Relaxed structures from a DFT study of Ni(CH2CHCH)Cp adsorbed on Ni(111)

They can include metastable forms and reference structures, such as a clean host or a free molecule. Learned potentials proposed many of the starting structures, and made any amorphous part.

A slab (C8H9Ni65, net moment 38.2 μB), relaxed in rev-vdW-DF2 with the first 32 atoms held:
82
Lattice="9.8909 0 0 -4.9455 8.5658 0 0 0 25" pbc="T T F"
Ni 0 0 6
Ni 2.473 0 6
Ni 4.946 0 6
Ni 7.418 0 6
Ni -1.236 2.141 6
Ni 1.236 2.141 6
Ni 3.709 2.141 6
Ni 6.182 2.141 6
Ni -2.473 4.283 6
Ni 0 4.283 6
Ni 2.473 4.283 6
Ni 4.946 4.283 6
Ni -3.709 6.424 6
Ni -1.236 6.424 6
Ni 1.236 6.424 6
Ni 3.709 6.424 6
Ni 0 1.428 8.019
Ni 2.473 1.428 8.019
Ni 4.946 1.428 8.019
Ni 7.418 1.428 8.019
Ni -1.236 3.569 8.019
Ni 1.236 3.569 8.019
Ni 3.709 3.569 8.019
Ni 6.182 3.569 8.019
Ni -2.473 5.71 8.019
Ni 0 5.71 8.019
Ni 2.473 5.71 8.019
Ni 4.946 5.71 8.019
Ni -3.709 7.852 8.019
Ni -1.236 7.852 8.019
Ni 1.236 7.852 8.019
Ni 3.709 7.852 8.019
Ni 1.247 0.714 10.021
Ni 3.708 0.72 10.006
Ni 8.661 0.71 10.039
Ni 4.963 2.837 10.044
Ni 7.415 2.841 10.042
Ni 2.469 2.869 10.034
Ni -1.222 4.991 10.044
Ni 1.238 4.99 10.041
Ni 3.696 4.982 10.036
Ni 6.184 4.988 10.014
Ni 0.008 7.136 10.007
Ni 4.957 7.126 10.01
Ni 2.487 7.155 10.039
Ni 6.213 0.709 10.054
Ni -0.014 2.863 10.068
Ni -2.445 7.122 10.052
Ni 4.905 0.037 11.956
Ni 1.243 2.107 12.011
Ni 3.682 2.148 12.007
Ni 4.942 4.279 12.008
Ni 7.388 4.283 11.987
Ni -3.699 6.409 12.014
Ni 3.748 6.399 11.997
Ni 1.271 6.464 11.976
Ni -4.892 8.532 11.991
Ni -2.47 8.555 12.036
Ni 8.648 2.119 12.063
Ni -0.008 4.256 12.148
Ni -1.204 6.419 12.121
Ni 6.124 2.12 12.157
Ni 2.46 4.277 12.159
Ni 2.537 8.517 12.207
C -0.461 5.545 13.789
C 7.618 1.37 13.85
Ni 0.14 7.391 13.911
H 8.472 2.086 13.959
C 0.47 4.488 14.118
C 1.927 4.547 14.056
C 6.246 1.787 14.168
H -1.442 5.389 14.285
H 2.373 5.526 14.281
C 2.83 8.555 14.273
H 6.01 2.814 14.465
H 3.802 8.107 14.488
H 2.429 3.726 14.586
H 0.062 3.643 14.694
C 5.618 0.67 14.879
C 1.619 8.174 14.993
H 4.737 0.81 15.509
H 1.613 7.395 15.764

A slab (C8H9Ni65, net moment 38.9 μB), relaxed in rev-vdW-DF2 with the first 32 atoms held:
82
Lattice="9.8909 0 0 -4.9455 8.5658 0 0 0 25" pbc="T T F"
Ni 0 0 6
Ni 2.473 0 6
Ni 4.946 0 6
Ni 7.418 0 6
Ni -1.236 2.141 6
Ni 1.236 2.141 6
Ni 3.709 2.141 6
Ni 6.182 2.141 6
Ni -2.473 4.283 6
Ni 0 4.283 6
Ni 2.473 4.283 6
Ni 4.946 4.283 6
Ni -3.709 6.424 6
Ni -1.236 6.424 6
Ni 1.236 6.424 6
Ni 3.709 6.424 6
Ni 0 1.428 8.019
Ni 2.473 1.428 8.019
Ni 4.946 1.428 8.019
Ni 7.418 1.428 8.019
Ni -1.236 3.569 8.019
Ni 1.236 3.569 8.019
Ni 3.709 3.569 8.019
Ni 6.182 3.569 8.019
Ni -2.473 5.71 8.019
Ni 0 5.71 8.019
Ni 2.473 5.71 8.019
Ni 4.946 5.71 8.019
Ni -3.709 7.852 8.019
Ni -1.236 7.852 8.019
Ni 1.236 7.852 8.019
Ni 3.709 7.852 8.019
Ni 1.241 0.717 10.027
Ni 3.71 0.713 10.036
Ni 6.188 0.711 10.027
Ni 8.662 0.727 10.047
Ni 0.006 2.851 10.035
Ni 2.484 2.859 10.024
Ni 4.944 2.852 10.034
Ni 7.427 2.851 10.037
Ni -1.224 4.986 10.04
Ni 3.705 4.992 10.039
Ni 6.196 4.99 10.034
Ni -2.47 7.142 10.029
Ni 0.004 7.136 10.022
Ni 2.478 7.134 10.027
Ni 4.948 7.141 10.027
Ni 1.226 4.983 10.055
Ni 1.277 2.127 12.016
Ni 6.168 2.127 12.018
Ni 4.965 4.282 12.021
Ni 7.403 4.288 12.049
Ni -1.239 6.441 12
Ni 3.721 6.433 12.027
Ni 6.182 6.417 12.018
Ni 1.245 6.452 12.016
Ni -4.932 8.554 12.029
Ni 0.015 8.555 12.03
Ni 2.477 8.555 12.028
Ni 3.752 2.112 12.073
Ni 8.631 2.126 12.078
Ni -0.018 4.308 12.13
Ni 2.508 4.299 12.071
Ni -2.468 8.546 12.057
C 1.584 3.284 13.599
C -0.952 3.305 13.82
H -0.987 2.177 13.917
H 2.455 3.952 13.904
Ni 2.354 1.514 14.024
C 0.341 3.896 14.044
H -1.8 3.774 14.336
H 0.398 4.81 14.649
H -2.674 7.21 14.65
H -0.301 8.505 14.8
C -2.516 8.2 15.075
C 3.69 0.32 15.16
H 0.375 0.233 15.744
C 1.434 0.463 15.665
C 3.473 1.568 15.811
H 4.228 2.32 16.024
C 2.075 1.662 16.106
H 1.583 2.505 16.586

A slab (C8H9Ni65, net moment 38.4 μB), relaxed in rev-vdW-DF2 with the first 32 atoms held:
82
Lattice="9.8909 0 0 -4.9455 8.5658 0 0 0 25" pbc="T T F"
Ni 0 0 6
Ni 2.473 0 6
Ni 4.946 0 6
Ni 7.418 0 6
Ni -1.236 2.141 6
Ni 1.236 2.141 6
Ni 3.709 2.141 6
Ni 6.182 2.141 6
Ni -2.473 4.283 6
Ni 0 4.283 6
Ni 2.473 4.283 6
Ni 4.946 4.283 6
Ni -3.709 6.424 6
Ni -1.236 6.424 6
Ni 1.236 6.424 6
Ni 3.709 6.424 6
Ni 0 1.428 8.019
Ni 2.473 1.428 8.019
Ni 4.946 1.428 8.019
Ni 7.418 1.428 8.019
Ni -1.236 3.569 8.019
Ni 1.236 3.569 8.019
Ni 3.709 3.569 8.019
Ni 6.182 3.569 8.019
Ni -2.473 5.71 8.019
Ni 0 5.71 8.019
Ni 2.473 5.71 8.019
Ni 4.946 5.71 8.019
Ni -3.709 7.852 8.019
Ni -1.236 7.852 8.019
Ni 1.236 7.852 8.019
Ni 3.709 7.852 8.019
Ni 1.24 0.707 10.025
Ni 3.709 0.709 10.03
Ni 6.181 0.715 10.02
Ni 8.654 0.718 10.009
Ni 2.47 2.831 9.995
Ni 7.419 2.856 10.016
Ni 1.236 4.997 10.011
Ni 3.741 5.015 10.039
Ni 6.187 4.988 10.049
Ni 0 7.136 10.012
Ni 4.948 7.123 10.043
Ni 0.017 2.861 10.065
Ni 4.931 2.874 10.074
Ni -1.207 4.982 10.06
Ni -2.48 7.127 10.06
Ni 2.5 7.124 10.054
Ni 2.522 4.238 11.869
Ni 7.398 0.017 12.017
Ni 6.188 2.134 12.019
Ni 8.621 2.139 12.009
Ni -2.432 4.261 12.004
Ni -1.22 6.42 12.027
Ni 1.213 6.459 12.005
Ni 0.016 8.554 12.011
Ni 4.911 8.563 11.961
Ni 1.198 2.086 12.094
Ni 3.718 2.115 12.056
Ni -3.696 6.407 12.081
Ni -2.464 8.546 12.058
Ni 0.075 4.286 12.248
Ni 4.94 4.256 12.198
Ni 3.668 6.468 12.251
C 2.384 1.606 13.753
C 5.131 5.921 13.85
Ni 1.872 5.062 13.858
H 6.191 6.3 13.932
H 3.287 2.227 13.965
C 0.706 3.586 13.992
C 1.1 2.206 14.097
H 2.514 0.588 14.165
C 4.814 4.554 14.264
C 4.033 6.778 14.29
H 4.126 7.859 14.416
H 5.59 3.831 14.53
H 0.396 1.539 14.616
H -0.202 3.814 14.588
C 3.569 4.618 15.033
C 3.138 5.98 15.102
H 3.262 3.832 15.723
H 2.445 6.404 15.835

A slab (C8H9Ni65, net moment 39 μB), relaxed in rev-vdW-DF2 with the first 32 atoms held:
82
Lattice="9.8909 0 0 -4.9455 8.5658 0 0 0 25" pbc="T T F"
Ni 0 0 6
Ni 2.473 0 6
Ni 4.946 0 6
Ni 7.418 0 6
Ni -1.236 2.141 6
Ni 1.236 2.141 6
Ni 3.709 2.141 6
Ni 6.182 2.141 6
Ni -2.473 4.283 6
Ni 0 4.283 6
Ni 2.473 4.283 6
Ni 4.946 4.283 6
Ni -3.709 6.424 6
Ni -1.236 6.424 6
Ni 1.236 6.424 6
Ni 3.709 6.424 6
Ni 0 1.428 8.019
Ni 2.473 1.428 8.019
Ni 4.946 1.428 8.019
Ni 7.418 1.428 8.019
Ni -1.236 3.569 8.019
Ni 1.236 3.569 8.019
Ni 3.709 3.569 8.019
Ni 6.182 3.569 8.019
Ni -2.473 5.71 8.019
Ni 0 5.71 8.019
Ni 2.473 5.71 8.019
Ni 4.946 5.71 8.019
Ni -3.709 7.852 8.019
Ni -1.236 7.852 8.019
Ni 1.236 7.852 8.019
Ni 3.709 7.852 8.019
Ni 1.237 0.707 10.028
Ni 3.709 0.707 10.028
Ni 6.191 0.705 10.038
Ni 8.65 0.712 10.023
Ni 0.005 2.846 10.038
Ni 2.472 2.846 10.029
Ni 7.428 2.845 10.037
Ni 4.95 2.863 10.035
Ni -1.232 4.995 10.026
Ni 1.241 4.993 10.021
Ni 3.718 5.004 10.039
Ni 6.188 4.996 10.037
Ni -2.482 7.13 10.049
Ni 0.005 7.137 10.026
Ni 4.951 7.135 10.033
Ni 2.493 7.128 10.053
Ni 0.001 0.022 12.008
Ni 2.482 0.006 12.033
Ni 3.723 2.136 12.019
Ni 6.18 2.147 12.021
Ni -2.442 4.263 12.018
Ni 0.008 4.289 12.027
Ni 2.465 4.263 11.996
Ni -1.221 6.422 12.028
Ni 1.213 6.407 12.013
Ni -0.008 8.562 12.026
Ni 7.393 0.009 12.068
Ni 1.258 2.146 12.059
Ni -1.221 2.174 12.08
Ni 4.958 4.258 12.054
Ni -3.671 6.397 12.076
Ni 3.702 6.384 12.124
C 3.796 8.263 13.597
C 5.032 6.048 13.809
H 7.729 0.124 13.9
H 6.029 6.576 13.911
Ni 0.023 1.224 14.028
C 3.879 6.88 14.04
H 5.045 5.078 14.325
H 2.069 3.269 14.532
H 3.058 6.475 14.646
C 1.37 2.579 15.001
H -0.508 3.809 15.159
H 2.617 0.735 15.297
C 1.67 1.25 15.436
C 0.01 2.874 15.356
C 0.493 0.716 16.026
C -0.533 1.723 15.989
H 8.345 1.619 16.369
H -4.564 8.278 16.431

A slab (C8H9Ni65, net moment 37.7 μB), relaxed in rev-vdW-DF2 with the first 32 atoms held:
82
Lattice="9.8909 0 0 -4.9455 8.5658 0 0 0 25" pbc="T T F"
Ni 0 0 6
Ni 2.473 0 6
Ni 4.946 0 6
Ni 7.418 0 6
Ni -1.236 2.141 6
Ni 1.236 2.141 6
Ni 3.709 2.141 6
Ni 6.182 2.141 6
Ni -2.473 4.283 6
Ni 0 4.283 6
Ni 2.473 4.283 6
Ni 4.946 4.283 6
Ni -3.709 6.424 6
Ni -1.236 6.424 6
Ni 1.236 6.424 6
Ni 3.709 6.424 6
Ni 0 1.428 8.019
Ni 2.473 1.428 8.019
Ni 4.946 1.428 8.019
Ni 7.418 1.428 8.019
Ni -1.236 3.569 8.019
Ni 1.236 3.569 8.019
Ni 3.709 3.569 8.019
Ni 6.182 3.569 8.019
Ni -2.473 5.71 8.019
Ni 0 5.71 8.019
Ni 2.473 5.71 8.019
Ni 4.946 5.71 8.019
Ni -3.709 7.852 8.019
Ni -1.236 7.852 8.019
Ni 1.236 7.852 8.019
Ni 3.709 7.852 8.019
Ni 8.668 0.713 10.026
Ni 4.938 2.84 10.035
Ni 7.422 2.849 10.018
Ni 0.017 2.856 10.017
Ni -1.229 4.999 10.016
Ni 1.248 4.98 10.008
Ni 6.187 4.988 10.021
Ni 2.485 7.138 10.012
Ni 4.942 7.131 10.034
Ni -2.476 7.153 10.014
Ni 0.001 7.165 10.043
Ni 1.258 0.7 10.052
Ni 3.722 0.698 10.076
Ni 6.188 0.691 10.067
Ni 2.495 2.857 10.051
Ni 3.713 5.006 10.061
Ni 1.261 6.384 11.941
Ni 0.035 0.008 12.028
Ni 7.473 0.023 12.043
Ni 1.216 2.148 11.995
Ni -1.212 2.17 12.011
Ni 6.227 2.16 11.999
Ni -0.034 4.287 12.048
Ni 4.977 4.256 12.015
Ni 7.423 4.272 12.037
Ni -3.684 6.394 11.994
Ni -1.279 6.405 11.971
Ni 3.708 2.132 12.085
Ni 2.469 4.28 12.105
Ni 3.773 6.416 12.131
Ni -2.459 8.507 12.165
Ni 5.019 0.011 12.282
C 1.921 5.606 13.647
C 3.454 7.643 13.787
C 3.764 0.927 13.881
Ni 0.043 6.288 13.873
H 2.568 8.33 13.882
H 3.476 2.01 13.963
C 3.158 6.252 14.046
H 1.788 4.605 14.126
C -2.147 8.432 14.185
H 4.32 8.058 14.317
C 5.062 0.492 14.353
H 1.765 0.098 14.464
H 5.875 1.194 14.545
H 3.848 5.694 14.692
C -1.419 7.386 14.921
C -0.062 7.819 15.1
H -1.941 6.667 15.555
H 0.611 7.512 15.908
